Relaxed structures from a DFT study of a single Mo adatom on Rh(100)

They can include metastable forms and reference structures, such as a clean host or a free molecule. Learned potentials proposed many of the starting structures, and made any amorphous part.

A clean slab (Rh80), relaxed in r2SCAN+rVV10 with the first 32 atoms held:
80
Lattice="10.7147 0 0 0 10.7147 0 0 0 23.1" pbc="T T F"
Rh 0 0 2
Rh 2.679 0 2
Rh 5.357 0 2
Rh 8.036 0 2
Rh 0 2.679 2
Rh 2.679 2.679 2
Rh 5.357 2.679 2
Rh 8.036 2.679 2
Rh 0 5.357 2
Rh 2.679 5.357 2
Rh 5.357 5.357 2
Rh 8.036 5.357 2
Rh 0 8.036 2
Rh 2.679 8.036 2
Rh 5.357 8.036 2
Rh 8.036 8.036 2
Rh 1.339 1.339 3.894
Rh 4.018 1.339 3.894
Rh 6.697 1.339 3.894
Rh 9.375 1.339 3.894
Rh 1.339 4.018 3.894
Rh 4.018 4.018 3.894
Rh 6.697 4.018 3.894
Rh 9.375 4.018 3.894
Rh 1.339 6.697 3.894
Rh 4.018 6.697 3.894
Rh 6.697 6.697 3.894
Rh 9.375 6.697 3.894
Rh 1.339 9.375 3.894
Rh 4.018 9.375 3.894
Rh 6.697 9.375 3.894
Rh 9.375 9.375 3.894
Rh 0 0 5.786
Rh 2.679 0 5.786
Rh 5.357 0 5.786
Rh 8.036 0 5.786
Rh 0 2.679 5.786
Rh 2.679 2.679 5.786
Rh 5.357 2.679 5.786
Rh 8.036 2.679 5.786
Rh 0 5.357 5.786
Rh 2.679 5.357 5.786
Rh 5.357 5.357 5.786
Rh 8.036 5.357 5.786
Rh 0 8.036 5.786
Rh 2.679 8.036 5.786
Rh 5.357 8.036 5.786
Rh 8.036 8.036 5.786
Rh 1.339 1.339 7.696
Rh 4.018 1.339 7.696
Rh 6.697 1.339 7.696
Rh 9.375 1.339 7.696
Rh 1.339 4.018 7.696
Rh 4.018 4.018 7.696
Rh 6.697 4.018 7.696
Rh 9.375 4.018 7.696
Rh 1.339 6.697 7.696
Rh 4.018 6.697 7.696
Rh 6.697 6.697 7.696
Rh 9.375 6.697 7.696
Rh 1.339 9.375 7.696
Rh 4.018 9.375 7.696
Rh 6.697 9.375 7.696
Rh 9.375 9.375 7.696
Rh 0 0 9.507
Rh 2.679 0 9.507
Rh 5.357 0 9.507
Rh 8.036 0 9.507
Rh 0 2.679 9.507
Rh 2.679 2.679 9.507
Rh 5.357 2.679 9.507
Rh 8.036 2.679 9.507
Rh 0 5.357 9.507
Rh 2.679 5.357 9.507
Rh 5.357 5.357 9.507
Rh 8.036 5.357 9.507
Rh 0 8.036 9.507
Rh 2.679 8.036 9.507
Rh 5.357 8.036 9.507
Rh 8.036 8.036 9.507

A clean slab (Rh80), relaxed in PBEsol with the first 32 atoms held:
80
Lattice="10.692 0 0 0 10.692 0 0 0 23.0513" pbc="T T F"
Rh 0 0 1.996
Rh 2.673 0 1.996
Rh 5.346 0 1.996
Rh 8.019 0 1.996
Rh 0 2.673 1.996
Rh 2.673 2.673 1.996
Rh 5.346 2.673 1.996
Rh 8.019 2.673 1.996
Rh 0 5.346 1.996
Rh 2.673 5.346 1.996
Rh 5.346 5.346 1.996
Rh 8.019 5.346 1.996
Rh 0 8.019 1.996
Rh 2.673 8.019 1.996
Rh 5.346 8.019 1.996
Rh 8.019 8.019 1.996
Rh 1.337 1.337 3.886
Rh 4.01 1.337 3.886
Rh 6.683 1.337 3.886
Rh 9.355 1.337 3.886
Rh 1.337 4.01 3.886
Rh 4.01 4.01 3.886
Rh 6.683 4.01 3.886
Rh 9.355 4.01 3.886
Rh 1.337 6.683 3.886
Rh 4.01 6.683 3.886
Rh 6.683 6.683 3.886
Rh 9.355 6.683 3.886
Rh 1.337 9.355 3.886
Rh 4.01 9.355 3.886
Rh 6.683 9.355 3.886
Rh 9.355 9.355 3.886
Rh 0 0 5.772
Rh 2.673 0 5.772
Rh 5.346 0 5.772
Rh 8.019 0 5.772
Rh 0 2.673 5.772
Rh 2.673 2.673 5.772
Rh 5.346 2.673 5.772
Rh 8.019 2.673 5.772
Rh 0 5.346 5.772
Rh 2.673 5.346 5.772
Rh 5.346 5.346 5.772
Rh 8.019 5.346 5.772
Rh 0 8.019 5.772
Rh 2.673 8.019 5.772
Rh 5.346 8.019 5.772
Rh 8.019 8.019 5.772
Rh 1.337 1.337 7.678
Rh 4.01 1.337 7.678
Rh 6.683 1.337 7.678
Rh 9.355 1.337 7.678
Rh 1.337 4.01 7.678
Rh 4.01 4.01 7.678
Rh 6.683 4.01 7.678
Rh 9.355 4.01 7.678
Rh 1.337 6.683 7.678
Rh 4.01 6.683 7.678
Rh 6.683 6.683 7.678
Rh 9.355 6.683 7.678
Rh 1.337 9.355 7.678
Rh 4.01 9.355 7.678
Rh 6.683 9.355 7.678
Rh 9.355 9.355 7.678
Rh 0 0 9.482
Rh 2.673 0 9.482
Rh 5.346 0 9.482
Rh 8.019 0 9.482
Rh 0 2.673 9.482
Rh 2.673 2.673 9.482
Rh 5.346 2.673 9.482
Rh 8.019 2.673 9.482
Rh 0 5.346 9.482
Rh 2.673 5.346 9.482
Rh 5.346 5.346 9.482
Rh 8.019 5.346 9.482
Rh 0 8.019 9.482
Rh 2.673 8.019 9.482
Rh 5.346 8.019 9.482
Rh 8.019 8.019 9.482

A clean slab (Rh80), relaxed in RPBE with the first 32 atoms held:
80
Lattice="10.9002 0 0 0 10.9002 0 0 0 23.5001" pbc="T T F"
Rh 0 0 2.035
Rh 2.725 0 2.035
Rh 5.45 0 2.035
Rh 8.175 0 2.035
Rh 0 2.725 2.035
Rh 2.725 2.725 2.035
Rh 5.45 2.725 2.035
Rh 8.175 2.725 2.035
Rh 0 5.45 2.035
Rh 2.725 5.45 2.035
Rh 5.45 5.45 2.035
Rh 8.175 5.45 2.035
Rh 0 8.175 2.035
Rh 2.725 8.175 2.035
Rh 5.45 8.175 2.035
Rh 8.175 8.175 2.035
Rh 1.363 1.363 3.962
Rh 4.088 1.363 3.962
Rh 6.813 1.363 3.962
Rh 9.538 1.363 3.962
Rh 1.363 4.088 3.962
Rh 4.088 4.088 3.962
Rh 6.813 4.088 3.962
Rh 9.538 4.088 3.962
Rh 1.363 6.813 3.962
Rh 4.088 6.813 3.962
Rh 6.813 6.813 3.962
Rh 9.538 6.813 3.962
Rh 1.363 9.538 3.962
Rh 4.088 9.538 3.962
Rh 6.813 9.538 3.962
Rh 9.538 9.538 3.962
Rh 0 0 5.884
Rh 2.725 0 5.884
Rh 5.45 0 5.884
Rh 8.175 0 5.884
Rh 0 2.725 5.884
Rh 2.725 2.725 5.884
Rh 5.45 2.725 5.884
Rh 8.175 2.725 5.884
Rh 0 5.45 5.884
Rh 2.725 5.45 5.884
Rh 5.45 5.45 5.884
Rh 8.175 5.45 5.884
Rh 0 8.175 5.884
Rh 2.725 8.175 5.884
Rh 5.45 8.175 5.884
Rh 8.175 8.175 5.884
Rh 1.363 1.363 7.825
Rh 4.088 1.363 7.825
Rh 6.813 1.363 7.825
Rh 9.538 1.363 7.825
Rh 1.363 4.088 7.825
Rh 4.088 4.088 7.825
Rh 6.813 4.088 7.825
Rh 9.538 4.088 7.825
Rh 1.363 6.813 7.825
Rh 4.088 6.813 7.825
Rh 6.813 6.813 7.825
Rh 9.538 6.813 7.825
Rh 1.363 9.538 7.825
Rh 4.088 9.538 7.825
Rh 6.813 9.538 7.825
Rh 9.538 9.538 7.825
Rh 0 0 9.665
Rh 2.725 0 9.665
Rh 5.45 0 9.665
Rh 8.175 0 9.665
Rh 0 2.725 9.665
Rh 2.725 2.725 9.665
Rh 5.45 2.725 9.665
Rh 8.175 2.725 9.665
Rh 0 5.45 9.665
Rh 2.725 5.45 9.665
Rh 5.45 5.45 9.665
Rh 8.175 5.45 9.665
Rh 0 8.175 9.665
Rh 2.725 8.175 9.665
Rh 5.45 8.175 9.665
Rh 8.175 8.175 9.665
